Relaxed structures: amorphous SiO2/HfO2 with an oxide layer of 50% Li and 50% Nd

Each slab has the added oxide between SiO2 below and HfO2 above. Learned potentials melted, quenched and relaxed it. DFT then relaxed only its middle, for up to 12 steps.

A slab (Hf24Li4Nd4O104Si24), relaxed in r2SCAN:
160
Lattice="10.5 0 0 0 10.5 0 0 0 29" pbc="T T F"
O 0.461 9.756 5.475
O 0.655 1.933 5.58
O 9.621 7.134 5.67
O 3.019 0.403 5.908
O 9.746 4.379 5.974
Si 1.363 0.512 6.084
Si 9.87 8.713 6.169
O 8.379 9.39 6.158
Si 10.28 2.947 6.565
Si 9.252 5.818 6.618
O 5.738 10.232 6.588
O 7.651 5.815 7.023
O 3.642 8.702 7.026
Si 4.124 10.233 6.965
O 8.962 2.128 7.103
O 4.944 6.432 7.102
Si 7.14 9.61 7.216
O 2.16 6.698 7.564
O 0.056 8.493 7.621
O 1.25 0.537 7.701
Si 3.674 7.267 7.737
Si 6.43 6.566 7.816
O 0.745 3.134 7.881
O 6.796 8.162 7.879
O 10.139 5.967 7.974
Si 0.728 7.141 8.217
O 7.773 0.113 8.329
O 4.055 0.388 8.459
Si 8.644 1.46 8.555
Si 0.999 1.764 8.737
O 6.143 5.999 9.338
O 3.961 7.389 9.332
O 10.044 1.35 9.387
O 7.704 2.514 9.365
O 2.223 1.758 9.76
O 1.101 7.35 9.771
Si 3.514 0.774 9.939
O 3.639 4.986 10.134
Si 4.742 6.221 10.143
O 4.562 1.636 10.815
O 3.144 9.937 10.775
Si 7.572 3.092 10.864
O 8.555 4.387 11.021
O 6.084 3.647 11.201
O 1.286 3.766 11.298
Si 2.67 4.619 11.389
Si 1.014 7.163 11.356
O 5.043 6.683 11.64
O 9.971 6.724 11.588
O 7.768 1.822 11.883
Si 4.932 2.779 11.943
O 2.078 6.053 11.987
Si 9.03 5.497 12.114
O 1.366 8.54 12.133
O 6.33 9.063 12.1
Li 8.14 8.629 12.193
O 3.661 3.744 12.344
Si 2.692 9.525 12.293
O 9.197 10.07 12.444
Li 6.219 0.398 12.469
O 10.204 2.001 12.511
Si 5.342 7.955 12.612
Si 0.474 3.37 12.689
O 7.807 6.298 12.782
Si 8.913 1.061 12.854
O 3.869 8.599 13.001
O 9.991 4.638 13.092
O 2.398 0.25 13.233
O 5.331 2.005 13.282
Li 0.038 9.367 13.552
O 1.415 3.348 13.971
O 5.798 7.311 14.078
O 6.203 4.675 14.19
Li 1.657 5.377 14.232
Si 6.952 6.073 14.207
O 8.354 1.2 14.379
Nd 3.233 1.762 14.707
O 9.709 8.816 15.168
Nd 6.821 2.773 15.251
O 1.853 8.329 15.294
O 7.976 6.282 15.398
O 4.824 0.356 15.609
Nd 4.103 8.616 15.642
O 8.908 3.689 15.774
O 1.389 1.481 15.877
O 1.623 4.875 15.929
Hf 0.356 3.3 16.022
Si 0.473 8.481 16.102
Nd 8.562 10.413 16.641
O 6.604 4.248 17.19
Hf 8.383 5.323 17.164
O 0.301 7.282 17.247
O 6.538 9.365 17.178
O 0.342 9.738 17.193
O 6.872 1.601 17.37
O 3.495 1.831 17.528
O 3.666 7.105 17.476
O 3.349 9.777 17.518
O 10.367 4.719 17.622
O 10.477 2.062 17.688
O 3.568 4.573 17.665
Hf 5.183 0.396 17.773
Hf 1.8 5.658 17.814
O 6.965 6.729 17.776
Hf 1.721 0.67 17.882
Hf 5.23 5.638 18.121
O 8.718 9.457 18.753
O 8.418 4.316 19.029
Hf 7.022 8.311 19.031
Hf 6.955 2.896 19.073
Hf 3.472 3.12 19.137
Hf 3.412 8.426 19.144
Hf 10.425 8.37 19.114
Hf 10.208 3.3 19.227
O 1.668 4.219 19.241
O 5.204 9.485 19.289
O 1.642 9.555 19.339
O 5.213 1.675 19.496
O 5.299 4.203 19.481
O 1.739 6.984 19.488
O 1.819 1.731 19.583
O 8.671 1.872 19.637
O 5.147 6.982 19.616
O 8.835 7.091 19.587
O 3.466 2.908 21.232
O 6.968 2.909 21.233
O 10.469 2.907 21.235
O 3.469 8.158 21.23
O 6.972 8.16 21.229
O 10.472 8.159 21.229
O 3.468 0.381 21.425
O 6.971 0.383 21.427
O 10.469 0.38 21.429
O 3.469 5.631 21.428
O 6.967 5.631 21.427
O 10.466 5.631 21.429
Hf 1.718 1.495 21.717
Hf 5.22 1.496 21.714
Hf 8.72 1.496 21.718
Hf 1.718 6.745 21.713
Hf 5.218 6.747 21.714
Hf 8.716 6.745 21.715
Hf 3.468 4.159 22.817
Hf 6.966 4.159 22.817
Hf 10.467 4.159 22.819
Hf 3.468 9.409 22.815
Hf 6.97 9.41 22.815
Hf 10.469 9.407 22.816
O 1.719 0.054 23.242
O 5.218 0.055 23.239
O 8.718 0.056 23.244
O 1.718 2.863 23.189
O 5.218 2.863 23.187
O 8.72 2.864 23.19
O 1.718 5.305 23.24
O 5.218 5.305 23.242
O 8.715 5.305 23.243
O 1.718 8.113 23.184
O 5.221 8.115 23.185
O 8.719 8.114 23.186

A slab (Hf24Li4Nd4O104Si24), relaxed in r2SCAN:
160
Lattice="10.5 0 0 0 10.5 0 0 0 29" pbc="T T F"
O 3.448 8.718 5.403
O 6.03 9.548 5.533
O 0.634 7.739 5.558
O 8.596 8.468 5.891
O 4.009 0.845 6
Si 2.166 7.961 6.129
Si 4.506 9.771 6.114
O 7.993 0.663 6.165
O 9.42 3.087 6.283
Si 7.485 9.611 6.306
O 9.349 5.873 6.375
O 2.666 6.396 6.355
Si 9.773 7.464 6.447
O 10.472 0.589 6.549
O 3.148 3.468 6.467
Si 9.185 1.55 6.843
Si 3.411 1.947 7.062
Si 9.834 4.478 7.088
Si 2.521 4.906 7.063
O 0.948 4.583 7.237
O 1.863 9.152 7.243
Si 1.078 0.036 7.605
O 2.069 1.305 7.72
O 4.611 9.432 7.712
O 7.209 9.273 7.869
O 10.144 7.732 8.024
O 8.902 1.745 8.443
O 4.399 2.02 8.36
O 5.852 4.801 8.429
O 3.348 5.159 8.421
O 9.188 4.302 8.577
Si 5.838 8.989 8.667
Si 4.535 3.883 8.859
O 0.243 10.16 8.945
O 5.655 7.423 9.055
Si 10.198 8.681 9.312
Si 8.803 3.011 9.525
Si 6.341 6.009 9.481
O 7.93 6.353 9.666
Li 4.143 0.768 9.895
O 8.771 8.768 10.051
O 5.775 9.776 10.12
O 7.391 3.247 10.254
O 4.782 3.339 10.339
Li 0.489 0.903 10.402
O 0.718 8.211 10.44
O 2.396 0.743 10.533
O 9.885 2.638 10.694
O 5.98 5.422 10.94
Si 8.282 7.416 10.858
Si 6.123 3.801 11.194
O 2.611 3.17 11.643
O 6.942 7.831 11.623
Si 5.857 9.077 11.693
Si 2.357 1.608 11.848
O 9.523 6.991 11.84
O 4.337 8.469 11.764
O 3.02 6.103 12.024
Si 0.188 8.186 12.005
Si 10.102 2.714 12.389
O 0.777 1.487 12.485
Si 3.223 7.607 12.547
O 1.695 8.273 12.627
O 6.1 3.358 12.678
O 0.321 4.117 12.772
O 9.916 9.31 12.871
O 6.398 9.925 12.917
O 3.31 0.996 13.027
Hf 2.24 4.543 12.996
O 8.834 2.364 13.247
O 3.569 7.685 14.119
O 3.062 3.272 14.391
Nd 8.11 9.329 14.445
Si 3.674 1.749 14.458
Nd 1.071 10.189 14.53
Nd 7.131 3.077 14.685
O 1.875 5.692 14.724
O 5.196 1.67 14.97
O 6.65 5.272 15.06
O 8.684 7.213 15.149
Si 2.441 7.165 15.206
Li 10.495 6.289 15.282
O 1.094 8.058 15.265
O 9.595 0.256 15.503
O 2.797 0.863 15.516
Si 7.936 5.884 15.747
O 9.031 4.619 15.758
Li 2.201 4.195 15.861
O 3.265 7.253 16.54
Nd 4.558 0.71 17.188
O 8.265 2.306 17.278
O 7.828 6.293 17.345
O 8.275 9.366 17.385
O 2.489 4.86 17.499
O 5.713 9.192 17.509
Hf 9.533 0.604 17.59
O 0.297 2.409 17.558
O 5.677 2.76 17.578
O 0.002 5.939 17.593
Hf 9.516 4.009 17.686
O 0.279 9.346 17.679
O 5.162 5.884 17.979
Hf 9.447 7.707 17.957
Hf 4.295 7.832 18.077
O 3.166 2.205 18.176
O 3.188 9.661 18.223
Hf 4.176 4.048 18.307
Hf 6.979 2.385 19.073
O 8.074 4.226 19.056
Hf 1.582 5.764 19.095
Hf 6.971 9.456 19.107
O 8.255 0.651 19.213
Hf 1.558 2.524 19.211
Hf 6.801 5.935 19.169
Hf 1.574 9.24 19.207
O 2.747 7.415 19.315
O 8.106 7.67 19.415
O 5.707 0.676 19.507
O 0.241 4.133 19.54
O 0.655 0.655 19.557
O 0.26 7.6 19.601
O 5.667 4.11 19.741
O 5.622 7.731 19.692
O 2.841 4.195 19.823
O 1.513 2.405 21.303
O 6.763 2.395 21.304
O 1.516 5.893 21.298
O 6.765 5.897 21.301
O 1.515 9.396 21.302
O 6.766 9.391 21.303
O 4.238 2.394 21.497
O 9.486 2.399 21.494
O 4.24 5.894 21.494
O 9.489 5.897 21.491
O 4.24 9.393 21.494
O 9.491 9.399 21.497
Hf 0.104 0.65 21.787
Hf 5.354 0.644 21.788
Hf 0.107 4.148 21.784
Hf 5.355 4.146 21.787
Hf 0.107 7.645 21.782
Hf 5.358 7.643 21.787
Hf 2.77 2.396 22.885
Hf 8.02 2.396 22.887
Hf 2.771 5.893 22.883
Hf 8.023 5.894 22.884
Hf 2.771 9.393 22.885
Hf 8.021 9.394 22.886
O 3.917 0.642 23.31
O 6.727 0.645 23.257
O 9.168 0.647 23.312
O 1.477 0.651 23.256
O 3.92 4.144 23.311
O 6.729 4.148 23.257
O 9.171 4.146 23.31
O 1.478 4.151 23.26
O 1.479 7.645 23.254
O 3.92 7.643 23.311
O 6.73 7.646 23.261
O 9.171 7.644 23.307

A slab (Hf24Li4Nd4O104Si24), relaxed in r2SCAN:
160
Lattice="10.5 0 0 0 10.5 0 0 0 28" pbc="T T F"
O 6.463 9.793 5.029
O 0.962 0.732 5.082
O 8.982 10.395 5.09
O 3.79 0.089 5.31
O 9.45 2.54 5.33
O 8.366 7.775 5.267
O 7.145 3.904 5.41
O 9.337 5.275 5.64
Si 7.912 9.303 5.608
Si 9.97 1.032 5.69
O 4.889 5.607 5.713
O 4.597 8.189 5.757
Si 2.286 0.317 5.946
Si 5.062 9.721 5.867
O 4.737 3.018 5.953
Si 8.681 3.822 5.977
Si 5.747 4.28 6.144
Si 9.066 6.73 6.321
Si 4.341 6.861 6.618
O 0.046 7.358 6.652
O 1.889 9.407 6.658
O 2.49 1.681 6.82
O 2.732 6.909 6.963
Si 3.699 2.698 7.142
Si 1.471 7.931 7.215
O 7.829 9.237 7.241
O 9.979 0.842 7.306
O 5.452 10.163 7.406
O 8.748 3.639 7.597
O 8.011 6.479 7.581
O 3.157 4.156 7.683
O 6.177 4.528 7.695
O 5.326 6.929 7.927
O 0.675 4.201 8.321
Si 6.609 5.971 8.302
Si 6.807 9.943 8.296
O 4.516 2.015 8.361
O 7.706 0.705 8.783
Si 9.364 0.78 8.843
O 1.397 7.93 8.83
Si 9.724 3.703 8.861
Si 2.164 4.225 8.961
O 3.533 0.022 9.542
O 9.815 2.223 9.507
O 6.069 9.29 9.626
Si 3.726 1.672 9.726
O 2.474 2.806 9.769
O 9.22 4.764 9.922
O 2.458 5.612 9.859
O 6.782 5.815 9.913
O 9.904 10.182 9.856
Si 2.253 7.285 10.019
O 3.797 7.886 10.128
Si 4.52 9.382 10.232
O 8.831 7.32 10.547
Si 8.293 5.855 10.669
Li 0.772 1.07 11.074
O 4.566 1.862 11.087
O 1.508 7.74 11.363
Nd 9.116 9.106 11.787
O 4.615 9.846 11.774
O 2.374 0.879 12.086
Nd 4.694 5.797 12.05
Si 3.94 0.807 12.224
O 8.201 5.293 12.184
O 10.12 0.646 12.496
O 8.128 2.594 12.491
O 6.134 7.396 12.594
O 5.928 4.112 12.714
Si 7.501 4.026 12.98
Si 1.478 7.629 13.023
Si 8.962 1.429 13.296
O 2.4 6.305 13.302
O 10.353 7.585 13.293
Li 1.36 0.25 13.512
O 7.863 0.169 13.554
O 4.586 1.096 13.678
O 2.082 8.904 13.789
Si 5.9 7.44 14.202
O 4.779 6.195 14.387
O 9.665 2.235 14.52
O 7.997 4.352 14.505
Hf 6.082 0.308 14.628
O 5.296 8.895 14.653
O 1.95 3.972 14.809
Nd 9.343 6.274 14.981
O 7.172 7.084 15.117
O 6.774 1.962 15.344
Hf 2.868 5.693 15.298
O 1.804 0.858 15.381
Hf 0.913 2.559 15.683
Li 5.183 3.159 15.754
Nd 3.07 9.481 15.782
O 1.203 6.716 15.939
Hf 8.201 3.076 16.151
Li 5.8 5.858 16.24
O 10.097 4.256 16.324
O 5.001 0.323 16.509
O 3.855 4.402 16.569
O 3.964 7.203 16.593
O 9.457 1.51 16.833
O 6.391 4.107 16.808
O 9.329 7.514 16.975
O 1.611 3.129 17.669
Hf 0.7 7.265 17.811
O 2.129 8.618 17.922
O 8.465 3.902 18.05
O 7.267 9.662 18.215
Hf 5.581 0.504 18.366
O 7.165 1.734 18.426
Hf 3.29 4.046 18.388
Hf 10.383 4.05 18.368
O 2.123 5.867 18.428
Hf 8.882 0.652 18.495
O 7.087 6.245 18.546
Hf 3.724 7.454 18.505
Hf 8.172 7.876 18.56
Hf 6.68 4.315 18.705
O 4.666 2.493 18.931
O 4.658 5.578 19.046
O 10.039 5.965 19.038
O 4.697 9.22 19.01
O 9.793 9.227 19.001
O 10.031 2.227 19.183
O 3.291 0.563 20.693
O 8.544 0.569 20.679
O 3.292 4.053 20.7
O 8.544 4.065 20.679
O 3.294 7.551 20.693
O 8.546 7.563 20.676
O 0.569 0.565 20.889
O 5.815 0.565 20.877
O 0.57 4.063 20.892
O 5.817 4.063 20.882
O 0.572 7.566 20.884
O 5.818 7.561 20.873
Hf 4.697 2.313 21.179
Hf 9.954 2.315 21.171
Hf 4.699 5.811 21.178
Hf 9.955 5.815 21.167
Hf 4.701 9.311 21.17
Hf 9.956 9.315 21.168
Hf 2.037 0.561 22.28
Hf 7.285 0.566 22.262
Hf 2.035 4.06 22.284
Hf 7.289 4.066 22.264
Hf 2.037 7.56 22.278
Hf 7.288 7.565 22.259
O 8.575 2.319 22.636
O 8.576 5.819 22.631
O 3.328 9.306 22.641
O 8.576 9.316 22.629
O 0.885 2.312 22.708
O 3.328 2.305 22.657
O 6.136 2.315 22.698
O 0.884 5.815 22.704
O 3.327 5.81 22.652
O 6.137 5.818 22.698
O 0.886 9.313 22.705
O 6.137 9.315 22.692

A slab (Hf24Li4Nd4O104Si24), relaxed in r2SCAN:
160
Lattice="10.5 0 0 0 10.5 0 0 0 29" pbc="T T F"
O 3.967 4.629 5.421
O 3.258 1.998 5.657
O 1.226 3.705 5.713
O 4.621 7.228 5.754
Si 2.859 3.557 6.016
O 6.643 5.344 6.084
Si 5.016 5.669 6.168
O 6.356 9.007 6.419
O 9.648 1.973 6.485
O 9.304 4.615 6.465
O 8.404 7.239 6.522
O 3.869 9.921 6.473
O 8.76 9.915 6.646
Si 10.417 3.417 6.695
Si 4.815 8.59 6.688
Si 8.084 5.656 6.849
Si 3.644 0.997 6.903
Si 7.81 8.662 7.051
Si 8.967 0.831 7.434
O 5.014 1.647 7.492
O 2.965 3.715 7.628
O 4.716 5.544 7.746
O 2.458 1.23 8.046
O 7.546 1.38 7.992
O 0.539 3.223 8.214
O 4.599 8.04 8.218
O 2.336 6.853 8.402
O 8.011 5.58 8.478
Si 6.07 1.26 8.639
Si 2.073 2.758 8.58
Si 3.93 6.607 8.644
O 9.85 0.458 8.728
O 7.625 8.585 8.684
O 5.637 10.237 9.008
O 10.43 6.488 9.202
O 0.984 8.976 9.293
Si 1.247 7.364 9.548
Si 9.082 5.846 9.666
O 5.71 2.323 9.859
Si 0.265 10.287 9.869
O 3.936 5.917 10.15
Si 7.331 8.014 10.145
O 2.223 3.024 10.167
O 5.964 7.217 10.424
Li 4.633 10.19 10.44
O 9.545 4.575 10.488
O 1.434 0.659 10.621
O 8.462 6.955 10.671
O 7.92 2.689 11.025
Si 6.355 3.012 11.139
Si 5.224 5.975 11.143
O 1.523 7.151 11.119
O 9.749 10.011 11.103
O 6.077 4.608 11.194
Si 1.465 2.134 11.306
O 7.327 9.071 11.358
O 10.423 2.466 11.64
Si 9.19 3.479 11.584
Li 2.751 6.035 11.896
Si 8.555 9.776 12.122
O 5.15 10.368 12.198
Li 10.496 7.329 12.256
O 5.899 2.416 12.607
O 4.678 6.354 12.607
O 2.225 2.353 12.692
O 7.799 0.527 12.8
Si 6.153 0.828 13.019
O 8.835 4.198 12.979
O 9.247 8.751 13.197
Nd 5.513 8.399 13.5
Si 2.04 3.215 14.122
O 0.639 4.098 14.133
O 9.818 6.421 14.076
O 7.266 7.13 14.075
O 3.272 4.226 14.194
Si 9.66 4.767 14.285
Si 8.739 7.662 14.401
O 5.901 0.398 14.537
Nd 5.433 4.55 14.813
O 1.898 2.008 15.2
Nd 10.468 0.345 15.536
O 4.823 8.568 15.546
O 8.755 4.449 15.556
Nd 3.807 0.496 15.736
O 8.929 8.556 15.709
Li 6.903 1.436 15.836
O 8.742 1.73 15.761
O 5.183 2.615 15.792
O 1.964 9.568 16.002
O 6.112 4.853 16.998
Hf 8.973 3.163 17.155
O 0.191 4.408 17.382
O 7.049 7.22 17.447
O 0.181 1.86 17.473
O 3.395 4.439 17.484
O 3.372 7.273 17.514
Hf 5.27 8.272 17.454
O 10.307 9.752 17.503
O 3.372 1.903 17.597
O 10.487 7.225 17.576
O 7.05 2.301 17.706
Hf 1.638 8.443 17.678
O 6.827 9.76 17.747
Hf 5.146 3.218 17.791
Hf 1.758 3.294 17.917
Hf 8.65 8.474 17.863
O 4.188 9.912 17.875
O 8.563 4.673 18.703
Hf 6.874 5.767 18.893
Hf 10.409 5.769 18.97
Hf 3.438 5.86 19.027
Hf 3.356 0.644 19.15
Hf 10.451 0.561 19.08
Hf 7.178 0.78 19.058
O 1.745 9.895 19.11
O 5.214 4.59 19.36
O 1.702 4.655 19.384
O 5.206 7.218 19.391
O 8.742 9.912 19.37
O 5.237 1.661 19.463
O 1.705 1.94 19.546
O 8.865 1.936 19.461
O 8.708 7.133 19.481
O 1.729 7.166 19.497
O 3.487 0.75 21.167
O 10.483 0.749 21.162
O 6.984 0.752 21.165
O 3.487 6 21.165
O 6.98 6 21.167
O 10.485 5.999 21.163
O 3.488 3.277 21.358
O 6.982 3.278 21.36
O 10.487 3.275 21.358
O 3.488 8.526 21.359
O 6.983 8.528 21.357
O 10.485 8.527 21.358
Hf 1.737 2.161 21.645
Hf 5.235 2.159 21.65
Hf 8.734 2.161 21.647
Hf 1.735 7.412 21.644
Hf 5.236 7.41 21.648
Hf 8.734 7.412 21.647
Hf 3.487 4.746 22.749
Hf 10.487 4.747 22.746
Hf 3.488 9.996 22.75
Hf 6.986 9.997 22.749
Hf 10.486 9.999 22.747
Hf 6.984 4.746 22.751
O 1.732 0.792 23.119
O 5.239 0.79 23.125
O 8.737 0.791 23.122
O 1.733 6.04 23.116
O 5.235 6.039 23.123
O 8.737 6.038 23.117
O 1.738 3.598 23.173
O 5.234 3.596 23.18
O 8.735 3.597 23.173
O 5.236 8.848 23.176
O 8.734 8.849 23.173
O 1.738 8.851 23.171

A slab (Hf24Li4Nd4O104Si24), relaxed in r2SCAN:
160
Lattice="10.5 0 0 0 10.5 0 0 0 29" pbc="T T F"
O 2.502 4.258 5.396
O 5.231 5.897 5.618
O 10.445 3.09 5.814
Si 3.899 4.96 6.045
O 7.493 2.953 6.239
O 7.966 6.501 6.274
Si 1.437 3.488 6.409
O 4.702 3.563 6.373
Si 9.06 3.06 6.754
Si 6.396 6.218 6.762
O 0.376 6.528 6.787
O 3.147 6.063 7.018
O 2.119 2.193 7.073
Si 6.14 3.351 7.122
Si 9.309 6.097 7.157
O 9.16 4.525 7.399
O 5.918 7.503 7.617
O 6.425 4.864 7.699
Si 1.668 5.991 7.708
O 9.197 1.808 7.788
O 1.319 4.409 7.769
O 5.834 2.175 8.192
O 3.481 0.656 8.438
O 5.696 10.062 8.356
Si 2.323 1.757 8.625
O 9.209 6.753 8.606
Si 6.169 8.598 8.777
Si 5.029 0.92 8.856
O 7.749 8.847 8.968
O 0.892 1.212 9.147
Li 8.235 4.903 9.2
O 1.892 6.64 9.188
Si 9.854 1.72 9.27
O 3.079 2.844 9.61
Si 8.918 7.985 9.672
O 9.788 3.239 9.802
O 5.281 8.226 10.056
O 10.111 8.954 10.172
O 9.104 0.78 10.293
O 4.901 1.177 10.488
Si 1.458 6.081 10.744
Si 4.156 2.624 10.84
O 5.451 3.571 10.91
O 0.027 5.312 10.921
O 8.264 7.259 10.938
O 7.973 4.461 10.973
O 5.899 5.987 11.1
Si 9.57 3.995 11.259
O 2.612 5.082 11.331
Si 9.735 10.15 11.304
Si 5.329 7.429 11.465
Si 6.489 4.596 11.624
O 1.412 7.434 11.595
O 2.951 9.713 11.911
O 8.381 9.643 12.036
Li 4.747 10.373 12.116
O 3.309 2.745 12.221
O 3.924 7.306 12.181
Si 7.954 8.111 12.313
Si 2.588 8.232 12.38
O 6.319 8.264 12.431
O 0.177 0.184 12.472
O 9.617 3.09 12.524
Si 2.835 4.271 12.738
O 6.56 4.497 13.221
O 1.456 4.265 13.533
O 8.651 7.429 13.52
O 4.037 4.819 13.665
O 4.555 0.445 13.917
Nd 2.264 0.238 13.952
O 2.24 8.268 13.963
Nd 9.268 1.465 14.226
O 7.128 0.868 14.295
Si 5.512 5.028 14.383
O 5.672 6.59 14.726
O 1.099 2.008 14.816
Si 5.775 0.367 14.975
Si 1.063 3.622 15.019
O 10.039 3.906 15.527
Nd 7.708 7.689 15.509
O 5.723 4.189 15.727
Nd 3.772 7.718 15.678
O 5.875 9.316 15.654
O 2.263 4.192 15.943
O 9.346 10.203 15.936
Li 4.552 2.75 16.07
O 9.693 6.708 16.098
Li 0.596 7.911 16.057
O 2.701 9.882 16.06
O 5.447 1.103 16.41
Hf 9.398 5.129 17.137
O 1.79 6.887 17.202
O 7.46 6.128 17.335
O 4.374 6.09 17.479
O 7.819 3.645 17.626
O 4.188 3.559 17.739
O 4.263 8.66 17.741
O 7.679 8.721 17.668
Hf 6.003 4.726 17.795
Hf 2.565 5.015 17.775
Hf 5.916 9.993 17.752
O 0.693 9.204 17.892
Hf 9.3 10.075 17.872
O 0.634 4.286 18.009
Hf 2.612 10.052 18.003
O 7.428 0.614 18.487
O 2.156 1.436 18.532
O 9.796 1.415 18.558
O 4.458 0.457 18.8
O 9.619 6.376 18.89
Hf 0.866 7.506 19.108
Hf 7.918 2.409 19.176
Hf 0.683 2.71 19.228
Hf 7.771 7.359 19.192
Hf 4.054 2.315 19.258
Hf 4.337 7.308 19.277
O 6.037 6.1 19.433
O 5.996 3.27 19.546
O 2.532 6.264 19.502
O 2.519 3.629 19.729
O 6.011 8.722 19.654
O 2.529 8.828 19.698
O 9.392 8.8 19.688
O 9.429 3.593 19.82
O 0.739 2.363 21.348
O 4.237 2.363 21.349
O 7.739 2.365 21.348
O 0.74 7.613 21.35
O 4.238 7.613 21.351
O 7.742 7.614 21.351
O 0.745 4.89 21.545
O 4.244 4.889 21.545
O 7.744 4.892 21.542
O 0.743 10.139 21.544
O 4.242 10.139 21.545
O 7.743 10.14 21.542
Hf 2.493 3.775 21.834
Hf 5.994 3.776 21.832
Hf 9.493 3.777 21.832
Hf 2.492 9.025 21.836
Hf 5.993 9.027 21.834
Hf 9.492 9.026 21.835
Hf 0.743 1.112 22.932
Hf 4.244 1.112 22.933
Hf 7.744 1.112 22.931
Hf 0.745 6.361 22.935
Hf 4.245 6.36 22.935
Hf 7.745 6.361 22.934
O 2.49 2.405 23.307
O 5.99 2.406 23.303
O 9.49 2.406 23.304
O 2.49 7.654 23.31
O 5.991 7.655 23.306
O 9.493 7.656 23.308
O 2.496 5.213 23.36
O 5.996 5.214 23.358
O 9.494 5.215 23.358
O 2.494 10.463 23.359
O 5.995 10.464 23.358
O 9.493 10.464 23.358

A slab (Hf24Li4Nd4O104Si24), relaxed in r2SCAN:
160
Lattice="10.5 0 0 0 10.5 0 0 0 28" pbc="T T F"
O 4.016 4.548 5.161
O 9.2 5.596 5.232
O 5.059 8.904 5.241
O 1.372 5.433 5.28
O 3.246 7.139 5.34
O 6.581 5.103 5.367
O 7.426 7.683 5.406
O 5.934 2.507 5.524
O 7.062 10.428 5.479
O 8.515 2.015 5.628
O 2.529 9.743 5.619
Si 2.9 5.617 5.748
O 0.161 3.307 5.8
Si 5.436 4.038 5.832
Si 7.759 6.128 5.815
O 0.315 0.647 5.93
Si 3.629 8.592 5.912
Si 6.535 8.962 5.907
Si 0.003 4.905 5.954
Si 7.073 1.446 6.058
Si 9.963 1.967 6.33
Si 1.467 10.311 6.703
O 5.168 4.098 7.447
O 2.956 5.472 7.373
O 7.894 6.068 7.426
O 0.84 8.974 7.422
O 3.792 8.636 7.548
O 6.391 8.9 7.546
O 10.377 5.223 7.552
O 7.075 1.338 7.676
O 2.117 0.875 7.777
O 5.305 6.587 7.907
O 9.82 1.981 7.95
Si 4.356 5.309 8.171
O 4.625 1.343 8.256
Si 5.158 8.145 8.289
Si 9.157 5.873 8.405
O 9.253 9.899 8.604
Si 10.401 8.756 8.74
Si 3.143 1.232 8.948
Si 6.188 1.757 8.939
O 9.678 7.32 8.891
Si 8.999 0.927 9.063
O 8.61 4.898 9.591
O 2.684 2.56 9.748
O 6.404 3.207 9.655
O 7.413 0.926 9.822
O 4.241 5.106 9.754
O 4.96 8.447 9.855
O 3.25 10.489 9.94
O 0.813 8.881 10.076
O 9.899 1.109 10.401
O 2.314 6.662 10.393
Si 7.524 4.106 10.556
Si 4.119 9.472 10.805
Si 3.479 5.693 11.066
Si 1.612 7.933 11.116
Si 2.157 2.967 11.248
O 0.538 3.338 11.188
O 8.391 2.962 11.377
Si 9.857 2.275 11.519
O 6.865 5.027 11.643
Li 7.197 1.069 11.711
O 2.644 4.448 11.718
O 2.937 8.768 11.709
O 5.17 10.278 11.718
O 2.522 1.865 12.312
O 4.264 6.38 12.27
O 0.721 7.4 12.343
Li 0.553 5.226 12.359
O 6.703 8.25 12.703
O 10.059 1.679 12.988
Si 6.012 9.649 13.086
O 7.084 0.292 13.343
Nd 6.64 6.269 13.56
O 10.023 4.583 13.974
Nd 3.168 0.712 14.128
Nd 3.19 7.605 14.052
O 4.759 9.461 14.125
Nd 10.27 8.502 14.258
O 1.807 9.377 14.317
Li 6.808 1.562 14.571
Hf 10.274 2.578 14.741
O 1.153 6.621 14.929
O 8.5 7.082 14.929
O 4.977 1.901 15.087
Si 0.389 5.242 15.22
O 4.958 6.701 15.162
O 1.254 1.388 15.389
O 8.533 1.903 15.389
O 1.276 3.928 15.546
O 9.951 5.487 16.553
O 10.155 8.436 16.774
Hf 8.531 7.054 16.935
O 3.311 8.256 16.905
O 6.878 8.547 16.901
Hf 5.001 2.228 16.975
O 3.316 3.406 17.029
O 6.746 3.396 16.964
O 6.795 6.011 16.963
Hf 5.198 7.343 16.991
Hf 1.724 2.066 17.219
O 10.206 2.787 17.2
Li 1.503 7.275 17.191
O 3.545 0.806 17.385
Hf 8.252 2.024 17.354
O 6.424 0.901 17.645
O 1.262 0.329 18.185
O 8.786 0.305 18.249
O 1.515 5.657 18.286
Hf 10.295 4.537 18.432
O 4.775 5.894 18.394
Hf 3.106 9.58 18.38
Hf 6.747 4.698 18.502
Hf 10.305 9.477 18.484
Hf 6.957 9.7 18.512
Hf 3.209 4.652 18.591
O 8.639 5.707 18.634
O 5.044 8.805 18.869
O 1.548 3.193 19.002
O 8.41 3.238 18.997
O 5.044 3.32 18.998
O 1.52 8.414 19.006
O 8.526 8.374 18.977
O 3.266 4.408 20.625
O 6.768 4.41 20.625
O 10.266 4.408 20.624
O 3.265 9.661 20.637
O 6.768 9.66 20.635
O 10.264 9.66 20.64
O 3.266 1.88 20.824
O 6.764 1.881 20.825
O 10.265 1.881 20.826
O 3.266 7.135 20.829
O 6.765 7.133 20.828
O 10.266 7.133 20.83
Hf 1.516 2.995 21.106
Hf 5.015 2.994 21.108
Hf 8.514 2.995 21.107
Hf 1.516 8.248 21.121
Hf 5.017 8.246 21.119
Hf 8.516 8.247 21.12
Hf 3.265 0.411 22.219
Hf 6.765 0.409 22.218
Hf 10.264 0.413 22.22
Hf 3.265 5.656 22.211
Hf 6.765 5.656 22.211
Hf 10.265 5.655 22.211
O 1.516 1.556 22.636
O 5.014 1.554 22.639
O 8.513 1.556 22.637
O 1.515 4.36 22.581
O 5.017 4.36 22.582
O 8.518 4.361 22.581
O 1.516 6.801 22.64
O 5.014 6.8 22.641
O 8.513 6.801 22.64
O 1.517 9.615 22.596
O 5.02 9.612 22.593
O 8.514 9.614 22.596
